Relaxed point defects in Hg5K9Te5Tl (P1)

Each is one defect in a periodic cell, named by the atoms that it adds and removes. Nearby atoms may have rearranged, and its site needn't be the most stable one. Unless it was free, the lattice is the bulk crystal's, which may come from another functional.

One Te vacancy (Hg15K27Te14Tl3), relaxed in r2SCAN+rVV10:
59
Lattice="-8.3304 9.9205 0.0112 16.8117 -2.7064 -6.9313 -13.3081 14.1729 -13.8087" pbc="T T T"
K -1.472 14.044 -19.377
K -8.156 20.361 -18.606
Te 1.899 13.662 -18.37
K -6.492 16.569 -17.954
Hg 3.575 9.97 -17.809
K -4.8 13.071 -17.314
Te -3.094 16.073 -17.098
K -11.445 19.168 -16.593
K -9.672 15.466 -15.878
K 0.25 15.546 -15.835
Hg -1.822 12.695 -15.735
Te -8.164 18.578 -15.535
K 1.765 11.836 -15.3
K -16.603 21.759 -15.192
K 3.481 7.991 -14.619
K -14.927 18.153 -14.616
Hg -5.9 14.642 -14.49
Hg -4.337 12.111 -14.042
Tl -2.649 15.211 -13.744
Tl -12.299 16.049 -13.608
K -1.366 10.584 -13.072
Te -9.955 13.715 -12.721
Te 0.22 13.69 -12.726
K -8.22 16.818 -12.46
Hg 1.955 10.097 -12.172
Hg -16.596 19.949 -12.089
K -6.72 13.247 -11.486
Te 3.448 6.316 -11.411
Hg -3.256 12.898 -11.321
K -4.874 9.5 -11.008
K 5.248 9.473 -11.031
K 6.876 5.895 -10.331
K -11.563 15.69 -10.182
Te -1.495 8.87 -10.036
K -9.966 11.959 -9.601
K 0.167 12.002 -9.64
Hg -8.295 15.502 -9.067
K 2.047 8.436 -9.044
Te 11.894 1.661 -8.642
Te -6.66 11.42 -8.561
K 3.425 4.659 -8.307
Hg -4.737 7.767 -7.784
Hg 5.52 7.95 -7.819
K -3.354 10.924 -7.767
Te 6.675 3.917 -7.282
Te -11.825 13.712 -7.195
Hg 8.122 6.547 -6.977
Hg -2.039 6.402 -6.886
Tl -0.631 8.935 -6.818
K 10.131 3.62 -6.315
K -8.29 13.491 -6.222
Te 1.814 6.694 -5.902
K -6.681 9.718 -5.501
Hg 3.436 2.941 -5.208
K -4.936 6.079 -4.742
Te -3.267 9.252 -4.546
Hg -1.455 5.839 -3.92
Te 0.141 1.896 -3.113
Hg -6.666 8.338 -2.225
